Relaxed point defects in Ir2MoRe (Pmm2)

Each is one defect in a periodic cell, named by the atoms that it adds and removes. Nearby atoms may have rearranged, and its site needn't be the most stable one. Unless it was free, the lattice is the bulk crystal's, which may come from another functional.

One Mo vacancy (Ir24Mo11Re12), relaxed in r2SCAN:
47
Lattice="-8.2165 0 4.8126 -8.2165 0 -4.8126 0 -8.7922 -4.8126" pbc="T T T"
Ir -8.201 -6.578 -7.959
Re -12.321 -6.601 -5.582
Re -9.576 -6.607 -5.582
Re -6.847 -6.619 -5.642
Re -4.118 -6.607 -5.582
Ir -10.955 -4.396 -4.827
Ir -8.21 -4.421 -4.821
Ir -5.484 -4.421 -4.821
Ir -8.214 0 -4.812
Ir -10.955 -6.598 -3.166
Ir -2.739 -6.598 -3.166
Ir -10.956 -2.194 -3.166
Ir -13.709 -6.578 -3.146
Ir -8.216 -6.594 -3.149
Ir -5.479 -6.594 -3.149
Ir -8.201 -2.214 -3.146
Ir -5.493 -2.214 -3.146
Mo -15.064 -4.37 -2.367
Mo -12.332 -4.417 -2.384
Mo -9.578 -4.375 -2.384
Mo -6.847 -4.422 -2.367
Mo -4.116 -4.375 -2.384
Mo -1.362 -4.417 -2.384
Mo -12.328 0 -2.36
Mo -9.529 0 -2.386
Mo -4.165 0 -2.386
Re -9.589 -6.601 -0.769
Re -12.321 -2.191 -0.769
Re -9.576 -2.185 -0.77
Re -6.847 -2.174 -0.83
Re -4.118 -2.185 -0.77
Re -1.373 -2.191 -0.769
Re -6.847 -6.605 -0.742
Re -15.064 -2.187 -0.742
Ir -10.955 -4.396 -0.014
Ir -8.21 -4.372 -0.008
Ir -5.484 -4.372 -0.008
Ir -13.697 0 0.001
Ir -10.957 0 -0.009
Ir -8.209 0 0.013
Ir -5.485 0 0.013
Ir -2.737 0 -0.009
Ir -10.955 -2.194 1.647
Ir -8.216 -2.199 1.663
Ir -5.479 -2.199 1.663
Mo -6.847 0 2.441
Mo -9.582 0 2.452

One Re vacancy (Ir24Mo12Re11), relaxed in r2SCAN:
47
Lattice="-8.2165 0 4.8126 -8.2165 0 -4.8126 0 -8.7922 -4.8126" pbc="T T T"
Ir -8.229 -6.594 -8.032
Mo -9.574 -8.774 -7.186
Mo -4.12 -8.774 -7.186
Mo -6.847 -8.73 -7.109
Re -12.309 -6.594 -5.598
Re -9.558 -6.594 -5.578
Re -4.136 -6.594 -5.578
Ir -10.965 -4.39 -4.82
Ir -8.221 -4.38 -4.827
Ir -5.473 -4.38 -4.827
Ir -13.682 -6.594 -3.219
Ir -10.948 -6.594 -3.171
Ir -8.224 -6.594 -3.165
Ir -5.47 -6.594 -3.165
Ir -2.746 -6.594 -3.171
Ir -10.955 -2.198 -3.156
Ir -8.207 -2.161 -3.155
Ir -5.487 -2.161 -3.155
Mo -6.847 -8.786 -2.405
Mo -12.336 -4.415 -2.373
Mo -9.592 -4.397 -2.374
Mo -6.847 -4.403 -2.405
Mo -4.102 -4.397 -2.374
Mo -1.358 -4.415 -2.373
Mo -12.319 0.001 -2.374
Mo -15.064 -4.458 -2.296
Re -9.602 -6.594 -0.786
Re -6.847 -6.594 -0.775
Re -15.064 -2.194 -0.767
Re -12.332 -2.215 -0.76
Re -9.579 -2.181 -0.76
Re -6.847 -2.202 -0.767
Re -4.115 -2.181 -0.76
Re -1.362 -2.215 -0.76
Ir -10.946 -4.39 -0.007
Ir -8.211 -4.391 -0.028
Ir -5.483 -4.391 -0.028
Ir -13.7 -0.005 -0.028
Ir -10.965 -0.006 -0.007
Ir -8.221 -0.016 -0.014
Ir -5.473 -0.016 -0.014
Ir -2.729 -0.006 -0.007
Ir -10.955 -2.198 1.657
Ir -8.207 -2.236 1.657
Ir -5.487 -2.236 1.657
Mo -9.592 0.001 2.438
Ir -8.211 -0.005 4.785

One Ir vacancy (Ir23Mo12Re12), relaxed in r2SCAN:
47
Lattice="-8.2165 0 4.8126 -8.2165 0 -4.8126 0 -8.7922 -4.8126" pbc="T T T"
Ir -8.216 -6.597 -8.017
Re -12.316 -6.595 -5.58
Re -9.593 -6.598 -5.58
Re -6.84 -6.598 -5.58
Re -4.117 -6.595 -5.58
Ir -10.95 -4.39 -4.821
Ir -8.216 -4.418 -4.812
Ir -5.483 -4.39 -4.821
Ir -13.705 -6.603 -3.174
Ir -10.957 -6.586 -3.17
Ir -8.216 -6.599 -3.156
Ir -5.476 -6.586 -3.17
Ir -2.728 -6.603 -3.174
Ir -10.944 -2.189 -3.174
Ir -8.216 -2.195 -3.205
Ir -5.489 -2.189 -3.174
Mo -15.072 -4.388 -2.369
Mo -12.325 -4.396 -2.372
Mo -9.577 -4.404 -2.369
Mo -6.856 -4.404 -2.369
Mo -4.108 -4.396 -2.372
Mo -1.361 -4.388 -2.369
Mo -12.332 0 -2.366
Mo -9.574 0 -2.397
Mo -6.859 0 -2.397
Mo -4.101 0 -2.366
Re -12.316 -2.197 -0.767
Re -9.593 -2.195 -0.767
Re -6.84 -2.195 -0.767
Re -4.117 -2.197 -0.767
Re -9.557 -6.603 -0.739
Re -6.876 -6.603 -0.739
Re -15.093 -2.19 -0.739
Re -1.34 -2.19 -0.739
Ir -10.95 -4.402 -0.009
Ir -8.216 -4.374 0
Ir -5.483 -4.402 -0.009
Ir -13.691 0 -0.002
Ir -10.942 0 -0.004
Ir -8.216 0 -0.008
Ir -5.491 0 -0.004
Ir -2.742 0 -0.002
Ir -10.957 -2.206 1.642
Ir -5.476 -2.206 1.642
Ir -8.216 -2.193 1.657
Mo -9.581 0 2.48
Mo -6.852 0 2.48
